Relaxed structures from a DFT study of an O vacancy near the interface of amorphous HfO2 on amorphous InGaZn4O7

They can include metastable forms and reference structures, such as a clean host or a free molecule. Learned potentials proposed many of the starting structures, and made any amorphous part.

A periodic cell (Ga22Hf80In22O313Zn88), relaxed in HSE06:
525
Lattice="11 11 0 -11 11 0 0 0 26.5684" pbc="T T T"
O -6.613 8.616 0.122
O 4.391 8.627 0.102
O -0.048 7.106 0.543
O -0.053 18.108 0.535
O 2.958 6.481 0.646
O 2.95 17.472 0.638
In 1.482 2.507 0.846
In 1.456 13.506 0.844
O -4.226 8.947 0.913
O 6.788 8.968 0.862
O -1.281 9.482 0.887
O -1.281 20.49 0.854
Zn 0.157 10.782 1.044
Zn 0.166 21.774 1.046
Zn -3.645 7.087 1.103
Zn -3.658 18.096 1.093
O -4.82 5.534 1.31
O -4.82 16.537 1.314
Zn -8.139 8.36 1.433
Zn 2.865 8.374 1.393
Zn -5.087 12.785 1.411
Zn 5.928 12.789 1.381
O 1.286 15.466 1.446
O 1.317 4.47 1.468
O -9.124 9.966 1.462
O 1.861 9.96 1.488
In 7.998 10.502 1.542
O -5.821 10.967 1.513
O 5.174 10.983 1.469
In -3.017 10.487 1.568
Zn 4.424 6.002 1.941
Zn 4.427 17.019 1.946
O -0.117 1.569 2.011
O -0.14 12.572 2.008
Zn 3.334 11.073 2.112
Zn -0.802 7.911 2.186
Zn -7.666 11.055 2.154
Zn -0.842 18.892 2.165
O -3.192 12.401 2.302
O 7.836 12.421 2.28
Zn 5.556 9.176 2.45
Zn -5.462 9.13 2.502
O -8.356 12.857 2.46
O 2.62 12.857 2.456
O -5.616 14.245 2.536
O 5.418 14.2 2.572
O -2.078 4.104 2.658
Zn -4.066 4.342 2.677
O -2.12 15.084 2.72
Zn -4.097 15.369 2.734
Ga -1.677 2.343 2.756
O -2.541 7.215 2.783
O 4.272 7.817 2.818
Ga -1.703 13.327 2.774
O -2.575 18.214 2.763
O -6.772 7.793 2.853
Zn 1.517 5.17 3.217
Zn 1.467 16.147 3.195
O 7.073 9.948 3.527
O 3.487 5.444 3.632
O -3.927 9.915 3.577
O 3.458 16.394 3.573
Zn 1.012 1.825 3.702
O 0.155 6.497 3.656
Zn 0.987 12.816 3.72
In -7.238 14.2 3.725
In 3.739 14.2 3.702
O 0.107 17.466 3.651
O 4.03 10.56 3.937
O -0.725 20.144 3.866
O -0.704 9.138 3.951
O -6.997 10.566 4.005
In -1.917 5.661 4.104
In -1.971 16.685 4.137
Zn 5.816 11.248 4.341
O 1.761 3.51 4.42
Zn -2.771 8.599 4.398
Zn 8.221 8.658 4.401
Zn -5.19 11.22 4.375
O 1.727 14.511 4.411
O -1.015 1.862 4.49
Ga 3.764 7.107 4.519
O -1.019 12.813 4.492
O 2.187 19.328 4.549
O -3.874 4.84 4.594
Ga 3.604 18.015 4.574
O 2.264 8.312 4.676
Zn 10.162 10.911 4.685
O -3.93 15.873 4.656
Ga 0.4 18.925 4.738
Ga 0.46 7.923 4.786
Zn -0.878 10.896 4.767
O -5.949 13.071 5.005
O 5.005 13.088 5.027
Ga 2.802 10.042 5.136
O -9.738 11.259 5.053
O 1.322 11.284 5.109
Ga -8.254 10.002 5.151
Zn 6.375 14.349 5.482
O -5.935 7.36 5.626
Zn -4.602 14.346 5.556
O -2.672 18.186 5.638
O -2.709 7.137 5.675
O 5.114 7.383 5.709
O -0.922 4.922 5.839
Zn 1.081 4.603 5.934
Zn 1.034 15.661 5.884
O -0.962 15.911 5.858
Zn -4.47 6.134 6.004
Zn -1.4 3.032 6.095
O 8.925 10.373 6.065
Zn -1.422 14.006 6.085
O -2.053 10.356 6.216
O 2.409 17.042 6.223
Zn -4.426 17.124 6.198
O 6.101 10.903 6.308
O 2.378 5.929 6.438
O -4.981 10.811 6.36
O 0.1 18.901 6.54
Ga 1.163 1.305 6.612
O 0.095 7.859 6.577
Zn -5.621 8.951 6.67
Zn 5.46 9.03 6.708
Zn -6.33 12.299 6.726
Ga 1.224 12.309 6.67
Zn 4.692 12.261 6.742
O -3.192 13.287 6.662
O 7.809 13.418 6.723
O -7.675 9.422 6.842
O 3.516 9.724 6.812
O 0.483 2.961 6.946
Ga 7.761 11.501 6.918
O 0.467 13.939 6.904
O 5.45 15.551 6.903
Ga -3.323 11.421 6.997
O -5.517 15.426 7.03
In -1.49 6.489 7.3
O -8.164 12.027 7.282
In -1.521 17.565 7.321
Zn -0.779 20.541 7.327
Zn -0.722 9.498 7.388
O 2.885 12.217 7.452
Zn 3.742 16.274 7.461
Zn 1.992 18.618 7.51
Zn 3.793 5.166 7.553
O 0.032 0.314 7.665
Zn 1.946 7.368 7.655
O 0.212 11.216 7.766
O -3.355 16.651 7.979
O -3.214 5.417 8.075
O -4.586 8.225 8.233
O 6.388 8.478 8.329
Ga -8.306 10.42 8.412
Ga 2.788 10.449 8.422
In 6.665 14.599 8.396
O -5.87 12.986 8.464
O 5.302 12.996 8.477
In -4.244 14.465 8.507
O 1.693 8.958 8.724
O 7.776 11.268 8.73
Zn 0.718 14.857 8.663
O -0.195 16.565 8.654
O -1.545 19.394 8.738
Zn 0.691 3.908 8.752
O -0.189 5.647 8.75
O -1.434 8.328 8.841
O -3.429 11.123 8.838
O 3.505 17.867 8.79
O 1.459 20.081 8.761
O 2.668 15.139 8.887
O 2.647 4.107 8.96
O 3.634 6.739 8.95
Zn -7.709 13.293 9.188
Zn 3.381 13.345 9.193
Zn -6.348 8.336 9.329
Ga 0.25 0.927 9.392
Zn 4.737 8.266 9.381
O -6.783 10.217 9.547
Zn 5.814 11.442 9.494
Ga 0.292 11.908 9.487
In -4.258 6.38 9.564
In -3.193 9.2 9.604
O 4.27 10.188 9.594
Zn -5.27 11.51 9.551
O -8.956 11.713 9.722
O -0.272 2.598 9.808
In 7.749 9.286 9.766
O 2.096 11.646 9.832
O -0.181 13.596 9.835
In -4.16 17.208 9.787
O 5.354 15.864 10.026
In -0.031 19.949 10.245
In 0.336 9.011 10.255
O -5.503 15.651 10.33
Ga -0.732 6.028 10.446
O -0.725 10.732 10.421
O 10.178 10.874 10.386
Zn 8.235 12.351 10.434
Zn -3.023 13.042 10.44
O 7.397 14.152 10.416
In 3.337 16.532 10.428
Ga -0.57 16.913 10.382
In 3.462 5.353 10.545
O -5.005 7.913 10.712
O 6.122 7.85 10.829
O -2.369 17.144 10.804
O -2.561 6.274 10.897
O 6.905 10.958 11.045
O 4.072 13.074 11.034
O 0.64 18.162 10.983
O -7.237 13.12 11.108
O 0.429 7.226 11.2
O -4.616 12.164 11.27
Zn 5.573 14.328 11.339
In 3.435 10.942 11.5
In -7.643 11.021 11.514
O -2.056 19.914 11.498
Zn -2.578 4.367 11.614
O -2.834 9.325 11.628
Zn -5.517 13.966 11.563
Zn -0.279 2.666 11.749
O -0.597 4.612 11.662
Zn -0.292 13.726 11.77
O -0.376 15.673 11.78
O 1.722 9.739 11.913
O -9.357 9.869 11.963
O 3.704 17.939 12.039
O 2.248 4.654 12.143
O 3.75 6.835 12.141
Zn -1.644 10.765 12.124
O 2.422 15.584 12.085
Zn 2.084 19.014 12.146
Zn 2.128 7.89 12.247
Zn 9.503 10.669 12.225
O -2.009 12.752 12.182
O 9.063 12.614 12.279
Ga -5.815 7.982 12.409
O -6.192 9.768 12.439
Zn 2.734 13.621 12.387
Zn 2.575 2.714 12.467
Zn -2.767 7.593 12.532
Ga 5.206 7.894 12.494
Zn -2.096 16.32 12.478
O 4.773 9.673 12.596
Zn 6.386 10.811 12.898
Zn -4.625 10.901 12.853
O 0.903 1.854 13.032
O 0.971 12.862 12.961
Zn -2.845 19.02 12.979
Zn 0.535 5.476 13.057
Zn 0.845 16.417 13.105
O 5.192 14.985 13.171
O -5.901 14.943 13.266
O -4.527 7.09 13.391
O 3.756 11.9 13.433
O -2.822 4.138 13.536
O 6.477 7.027 13.522
O -7.229 11.887 13.525
Zn 3.581 16.074 13.644
Zn 3.453 5.081 13.692
Zn -9.938 10.877 13.722
Zn 1.018 10.888 13.674
O -2.839 15.17 13.741
O -1.535 6.776 13.847
O 1.366 7.131 13.828
O -0.849 10.025 13.761
O 6.558 12.599 13.796
Ga -2.745 13.332 13.841
Ga 8.27 13.306 13.845
O 1.4 18.17 13.754
Zn -4.502 5.146 13.925
O -1.605 17.707 13.919
O -0.782 20.958 13.875
O -4.442 12.665 13.977
O 7.335 9.55 14.112
Zn -4.6 16.06 14.077
Zn -0.267 8.183 14.303
O -3.942 9.684 14.312
Zn -0.236 19.101 14.33
O 2.879 3.167 14.445
O 2.943 14.163 14.385
O -0.119 4.344 14.631
Zn -6.93 10.267 14.645
Zn 4.042 10.256 14.621
Hf 4.811 13.232 14.675
O -0.071 15.359 14.662
O -6.543 8.293 14.772
Hf -6.235 13.226 14.754
O 4.478 8.267 14.876
O 2.134 9.738 14.893
Hf 1.04 2.724 15.025
O -8.862 9.734 14.953
Hf 1.105 13.72 14.981
O -1.707 12.579 15.161
O 9.319 12.581 15.177
Hf -1.767 5.346 15.317
Hf -2.308 10.392 15.307
Hf 8.769 10.339 15.389
O 3.093 16.762 15.406
O 3.079 5.776 15.484
Hf 2.535 7.732 15.478
Hf -4.558 7.914 15.494
Hf -1.736 16.278 15.481
Hf 2.553 18.727 15.458
O -3.785 5.952 15.582
Hf 6.423 7.802 15.642
O -10.033 11.889 15.639
O 0.961 11.889 15.578
O -3.767 16.889 15.702
O 4.772 11.701 16.018
O 5.077 14.773 16.026
O -2.579 8.41 16.062
O -6.276 11.713 16.124
O -5.942 14.803 16.094
O -2.564 19.378 16.13
O -2.818 3.824 16.218
O 0.595 7.99 16.165
O 0.601 18.829 16.153
O -2.791 14.799 16.339
O -0.792 10.048 16.548
O 7.541 11.47 16.527
O -3.47 11.474 16.565
O -0.71 20.983 16.585
O 1.759 3.361 16.832
O 1.806 14.34 16.796
Hf -9.673 10.329 16.913
Hf 1.255 10.306 16.861
O -5.669 6.576 17.007
O -5.149 9.105 17.039
O -1.224 6.087 17.116
O 5.355 6.61 17.066
O 5.88 9.132 17.062
Hf 3.371 15.646 17.112
Hf 3.342 4.637 17.162
O -8.144 8.782 17.235
O 2.83 8.804 17.245
Hf 8.719 13.117 17.205
O -1.23 17.057 17.247
Hf -4.431 4.746 17.35
Hf -2.296 13.058 17.254
Hf -1 8.107 17.408
Hf -4.44 15.704 17.447
Hf -0.904 19.071 17.49
Hf -5.16 11.071 17.701
Hf 5.845 11.1 17.678
O -0.791 3.534 18.052
O 1.907 11.722 18.066
O -9.057 11.755 18.114
O -0.765 14.521 18.085
Hf -6.547 7.934 18.205
Hf 4.416 7.966 18.233
O -0.874 1.046 18.273
O 2.956 6.247 18.33
O -0.864 12.042 18.301
O 7.214 13.867 18.299
O 2.949 17.235 18.297
O -3.781 13.862 18.368
Hf 0.872 2.335 18.532
Hf 0.891 13.33 18.519
O -6.152 15.279 18.541
O 4.864 15.271 18.485
O 0.227 9.432 18.639
O -3.349 5.812 18.73
O 0.299 20.443 18.653
O -3.381 16.816 18.808
O -2.313 8.687 18.898
O -2.269 19.683 18.924
O -6.28 9.881 18.994
O 4.696 9.918 18.965
O -3.508 11.31 19.025
O 7.478 11.296 19.004
O 2.301 3.812 19.222
Hf -1.482 5.117 19.185
O -5.924 12.488 19.246
O 5.081 12.504 19.217
O 2.306 14.812 19.204
Hf -1.5 16.083 19.231
O 0.324 6.891 19.383
O 0.338 17.934 19.369
Hf -1.649 10.607 19.58
Hf 9.345 10.623 19.576
O -5.378 7.425 19.839
O 5.609 7.459 19.842
Hf 1.837 5.688 20.103
Hf -6.838 14.223 20.119
Hf 4.168 14.24 20.082
Hf 1.842 16.696 20.076
Hf -3.36 7.704 20.3
Hf 7.642 7.691 20.291
Hf 1.037 8.759 20.343
Hf 7.182 12.995 20.299
O -2.375 3.64 20.36
Hf -3.816 12.974 20.356
O -2.376 14.629 20.409
Hf 1.052 19.766 20.375
O 0.599 2.007 20.527
O 0.619 13.003 20.52
O 2.756 7.585 20.614
O -8.624 10.318 20.569
O 2.378 10.306 20.557
Hf -6.669 10.969 20.578
Hf 4.336 10.983 20.567
O 2.764 18.582 20.61
O -0.085 4.681 20.724
O -0.068 15.689 20.719
O 8.96 12.135 20.836
O -2.029 6.414 20.91
O -2.024 12.12 20.861
O -2.014 17.419 20.926
O -0.131 10.336 21.057
O -5.124 14.415 21.123
O 5.88 14.421 21.098
O -0.142 21.344 21.058
O 3.554 4.991 21.204
O -7.693 12.664 21.205
O 3.308 12.672 21.173
O 3.558 16.002 21.178
O -2.65 9.509 21.284
O 8.335 9.525 21.287
O -4.858 11.507 21.447
O 6.148 11.525 21.424
Hf -1.023 2.747 21.577
Hf -0.992 13.727 21.577
Hf -6.323 7.393 21.675
Hf 4.679 7.397 21.681
Hf -9.446 11.714 21.843
Hf 1.564 11.701 21.832
O -6.308 9.446 21.915
O 4.702 9.455 21.898
O -0.055 7.993 22.062
O -0.057 18.997 22.072
O -4.304 7.991 22.163
O 6.702 7.986 22.151
O 1.392 5.948 22.309
O 1.394 16.954 22.3
Hf -0.79 5.901 22.449
Hf -0.783 16.897 22.461
O -5.273 5.89 22.643
O 5.728 5.893 22.648
Hf -4.425 10.039 22.739
Hf 6.592 10.043 22.703
O -3.182 13.52 22.671
O 7.85 13.546 22.654
Hf -1.13 9.86 22.849
O -0.178 1.164 22.945
O -0.166 12.162 22.939
Hf -1.127 20.862 22.851
O 1.724 3.268 22.978
O -9.372 9.729 23.008
O 1.625 9.731 23.01
O 1.729 14.281 22.978
Hf -4.469 15.076 22.974
Hf 6.531 15.077 22.955
Hf 2.946 4.688 23.15
Hf 2.953 15.701 23.132
O -0.712 3.956 23.193
O -0.713 14.946 23.187
O -2.737 5.5 23.408
O 3.545 7.279 23.36
O -2.737 16.493 23.416
O 3.547 18.268 23.357
Hf 1.518 7.719 23.46
Hf 1.521 18.717 23.464
O -2.728 10.884 23.559
O 8.274 10.891 23.555
O -6.388 14.49 23.635
O 4.613 14.492 23.619
O -2.179 8.273 23.789
O -8.66 11.999 23.786
O 2.346 12.003 23.772
O -2.179 19.276 23.786
Hf -3.899 7.074 24.096
Hf -3.897 18.078 24.092
O -5.277 11.58 24.233
O 5.725 11.6 24.221
Hf 0.534 2.467 24.491
O -0.052 6.723 24.465
O -4.954 8.883 24.506
O 6.05 8.891 24.479
Hf 0.539 13.472 24.485
O -0.051 17.72 24.465
Hf 7.749 12.517 24.637
O -0.225 9.66 24.733
Hf -3.253 12.507 24.651
O -0.219 20.66 24.73
Hf -6.947 12.883 24.847
Hf 4.048 12.893 24.839
Zn -1.864 4.146 24.883
O 2.451 5.682 24.864
O 7.178 14.589 24.946
Zn -1.866 15.14 24.886
O 2.45 16.678 24.854
Hf -9.163 10.434 25.003
Hf 1.836 10.437 24.992
O -3.818 14.584 24.962
O -1.468 2.11 25.097
O -1.466 13.099 25.091
O -5.411 6.123 25.251
O 5.59 6.121 25.253
O 2.139 8.416 25.276
O 2.145 19.413 25.275
Hf -7.102 7.164 25.465
Hf 3.903 7.165 25.457
O 2.399 2.904 25.597
Hf -1.152 8.088 25.639
O 2.389 13.898 25.598
Hf -1.158 19.094 25.638
O -0.014 4.106 25.736
O -7.337 11.026 25.75
O 3.66 11.031 25.735
O -0.021 15.106 25.722
O -2.806 6.98 25.901
O -2.808 17.98 25.894
O 0.81 0.883 26.042
Hf 5.563 10.192 26.033
O 0.808 11.877 26.039
Hf -5.445 10.18 26.066
Zn 5.904 15.405 26.246
O -3.712 11.372 26.309
O 7.284 11.403 26.298
O 5.111 13.608 26.348
Zn -5.087 15.397 26.265
Hf 1.093 5.631 26.405
O -5.873 13.586 26.352
Hf 1.087 16.635 26.391
